Relaxed structures from a DFT study of CH2 adsorbed on Al-terminated Al3Ti(110)

They can include metastable forms and reference structures, such as a clean host or a free molecule. Learned potentials proposed many of the starting structures, and made any amorphous part.

A slab (Al66CH2Ti18), relaxed in rev-vdW-DF2 with the first 48 atoms held:
87
Lattice="10.842 0 0 -2.7105 12.9145 0 0 0 22.5" pbc="T T F"
Al 1.355 2.152 6
Al 4.066 2.152 6
Al 6.776 2.152 6
Al 9.487 2.152 6
Al -1.355 6.457 6
Al 1.355 6.457 6
Al 4.066 6.457 6
Al 6.776 6.457 6
Al -1.355 10.762 6
Al 1.355 10.762 6
Al 4.066 10.762 6
Al 6.776 10.762 6
Al 0 0 7.355
Ti 2.711 0 7.355
Al 5.421 0 7.355
Ti 8.132 0 7.355
Ti 0 4.305 7.355
Al 2.71 4.305 7.355
Ti 5.421 4.305 7.355
Al 8.132 4.305 7.355
Al 0 8.61 7.355
Ti 2.711 8.61 7.355
Al 5.421 8.61 7.355
Ti 8.131 8.61 7.355
Al 1.355 2.152 8.71
Al 4.066 2.152 8.71
Al 6.776 2.152 8.71
Al 9.487 2.152 8.71
Al -1.355 6.457 8.71
Al 1.355 6.457 8.71
Al 4.066 6.457 8.71
Al 6.776 6.457 8.71
Al -1.355 10.762 8.71
Al 1.355 10.762 8.71
Al 4.066 10.762 8.71
Al 6.776 10.762 8.71
Ti 0 0 10.066
Al 2.711 0 10.066
Ti 5.421 0 10.066
Al 8.132 0 10.066
Al 0 4.305 10.066
Ti 2.71 4.305 10.066
Al 5.421 4.305 10.066
Ti 8.132 4.305 10.066
Ti 0 8.61 10.066
Al 2.711 8.61 10.066
Ti 5.421 8.61 10.066
Al 8.131 8.61 10.066
Al 6.772 2.149 11.407
Al 9.486 2.15 11.408
Al 1.354 2.155 11.409
Al 4.064 2.153 11.409
Al -1.355 6.457 11.394
Al 6.773 6.456 11.395
Al -1.35 10.751 11.411
Al 1.36 10.763 11.404
Al 4.058 10.761 11.405
Al 6.768 10.753 11.41
Al 1.362 6.473 11.459
Al 4.056 6.473 11.459
Ti 2.705 0.001 12.788
Ti -0.013 4.3 12.774
Ti 5.423 4.301 12.776
Ti 8.126 8.612 12.764
Ti 5.416 12.909 12.783
Al 2.705 4.285 12.906
Al 8.126 4.288 12.95
Al -0.021 8.603 12.92
Ti 2.706 8.586 12.883
Al 5.432 8.605 12.918
Al 10.835 0.006 12.967
Al 2.706 12.911 12.96
Al 6.816 6.464 14.045
Al 9.432 6.464 14.045
Al 1.331 10.776 14.049
Al 4.074 10.777 14.05
Al 1.342 2.15 14.065
Al 4.065 2.147 14.066
Al 6.77 2.149 14.062
Al 9.478 2.153 14.064
Al 1.202 6.332 14.148
Al 4.204 6.334 14.147
Al -1.366 10.775 14.066
Al 6.774 10.773 14.066
C 2.702 7.206 15.091
H 2.698 8.334 15.083
H 2.707 6.971 16.168

A slab (Al66CH2Ti18), relaxed in rev-vdW-DF2 with the first 48 atoms held:
87
Lattice="10.842 0 0 -2.7105 12.9145 0 0 0 22.5" pbc="T T F"
Al 1.355 2.152 6
Al 4.066 2.152 6
Al 6.776 2.152 6
Al 9.487 2.152 6
Al -1.355 6.457 6
Al 1.355 6.457 6
Al 4.066 6.457 6
Al 6.776 6.457 6
Al -1.355 10.762 6
Al 1.355 10.762 6
Al 4.066 10.762 6
Al 6.776 10.762 6
Al 0 0 7.355
Ti 2.711 0 7.355
Al 5.421 0 7.355
Ti 8.132 0 7.355
Ti 0 4.305 7.355
Al 2.71 4.305 7.355
Ti 5.421 4.305 7.355
Al 8.132 4.305 7.355
Al 0 8.61 7.355
Ti 2.711 8.61 7.355
Al 5.421 8.61 7.355
Ti 8.131 8.61 7.355
Al 1.355 2.152 8.71
Al 4.066 2.152 8.71
Al 6.776 2.152 8.71
Al 9.487 2.152 8.71
Al -1.355 6.457 8.71
Al 1.355 6.457 8.71
Al 4.066 6.457 8.71
Al 6.776 6.457 8.71
Al -1.355 10.762 8.71
Al 1.355 10.762 8.71
Al 4.066 10.762 8.71
Al 6.776 10.762 8.71
Ti 0 0 10.066
Al 2.711 0 10.066
Ti 5.421 0 10.066
Al 8.132 0 10.066
Al 0 4.305 10.066
Ti 2.71 4.305 10.066
Al 5.421 4.305 10.066
Ti 8.132 4.305 10.066
Ti 0 8.61 10.066
Al 2.711 8.61 10.066
Ti 5.421 8.61 10.066
Al 8.131 8.61 10.066
Al 1.353 2.146 11.407
Al 4.067 2.147 11.408
Al 6.776 2.153 11.407
Al 9.488 2.152 11.408
Al 1.351 6.455 11.396
Al 4.069 6.456 11.396
Al -1.36 10.763 11.405
Al 1.352 10.755 11.409
Al 4.069 10.755 11.41
Al 6.78 10.764 11.404
Al 6.788 6.47 11.475
Al 9.475 6.469 11.475
Ti 8.132 0.002 12.792
Ti 0.011 4.295 12.769
Ti 5.41 4.296 12.769
Ti 2.71 8.606 12.771
Ti 8.131 8.631 12.78
Ti 0 12.904 12.785
Al 2.71 4.28 12.941
Al 8.131 4.295 12.894
Al 0.003 8.587 12.951
Al 5.418 8.586 12.952
Al 2.709 12.911 12.97
Al 8.132 12.905 12.963
Al 1.396 6.445 14.045
Al 4.024 6.445 14.045
Al 1.356 2.147 14.061
Al 4.065 2.15 14.062
Al 6.769 2.157 14.064
Al 9.493 2.155 14.065
Al -1.347 10.756 14.056
Al 1.36 10.759 14.064
Al 4.062 10.763 14.066
Al 6.766 10.758 14.056
Al -1.228 6.358 14.187
Al 6.648 6.358 14.188
C 8.132 6.866 15.39
H 8.132 7.895 15.78
H 8.131 6.16 16.241

A slab (Al66CH2Ti18), relaxed in rev-vdW-DF2 with the first 48 atoms held:
87
Lattice="10.842 0 0 -2.7105 12.9145 0 0 0 22.5" pbc="T T F"
Al 1.355 2.152 6
Al 4.066 2.152 6
Al 6.776 2.152 6
Al 9.487 2.152 6
Al -1.355 6.457 6
Al 1.355 6.457 6
Al 4.066 6.457 6
Al 6.776 6.457 6
Al -1.355 10.762 6
Al 1.355 10.762 6
Al 4.066 10.762 6
Al 6.776 10.762 6
Al 0 0 7.355
Ti 2.711 0 7.355
Al 5.421 0 7.355
Ti 8.132 0 7.355
Ti 0 4.305 7.355
Al 2.71 4.305 7.355
Ti 5.421 4.305 7.355
Al 8.132 4.305 7.355
Al 0 8.61 7.355
Ti 2.711 8.61 7.355
Al 5.421 8.61 7.355
Ti 8.131 8.61 7.355
Al 1.355 2.152 8.71
Al 4.066 2.152 8.71
Al 6.776 2.152 8.71
Al 9.487 2.152 8.71
Al -1.355 6.457 8.71
Al 1.355 6.457 8.71
Al 4.066 6.457 8.71
Al 6.776 6.457 8.71
Al -1.355 10.762 8.71
Al 1.355 10.762 8.71
Al 4.066 10.762 8.71
Al 6.776 10.762 8.71
Ti 0 0 10.066
Al 2.711 0 10.066
Ti 5.421 0 10.066
Al 8.132 0 10.066
Al 0 4.305 10.066
Ti 2.71 4.305 10.066
Al 5.421 4.305 10.066
Ti 8.132 4.305 10.066
Ti 0 8.61 10.066
Al 2.711 8.61 10.066
Ti 5.421 8.61 10.066
Al 8.131 8.61 10.066
Al 1.358 2.159 11.406
Al 4.065 2.153 11.407
Al 6.777 2.152 11.407
Al 9.485 2.159 11.407
Al -1.352 6.465 11.409
Al 1.359 6.457 11.405
Al 4.062 6.455 11.404
Al 6.773 6.464 11.41
Al -1.352 10.764 11.396
Al 6.773 10.764 11.396
Al 4.054 10.749 11.476
Al 1.367 10.75 11.476
Ti 2.699 0.01 12.768
Ti 8.143 0.009 12.768
Ti 0 4.316 12.785
Ti 5.421 4.303 12.791
Ti 2.711 8.588 12.778
Ti 8.132 8.614 12.771
Al 0 0.025 12.941
Al 5.421 0.01 12.893
Al 2.709 4.314 12.963
Al 8.132 4.309 12.97
Al -0.003 8.633 12.952
Al 5.424 8.634 12.953
Al -1.396 10.776 14.045
Al 6.819 10.775 14.045
Al 4.059 2.15 14.065
Al 6.783 2.148 14.064
Al 1.354 2.158 14.061
Al 9.487 2.155 14.062
Al 1.347 6.464 14.055
Al 4.075 6.462 14.055
Al 6.779 6.457 14.065
Al 9.482 6.46 14.064
Al 1.228 10.863 14.189
Al 4.194 10.863 14.19
C 2.711 10.367 15.397
H 2.712 9.341 15.794
H 2.71 11.079 16.242
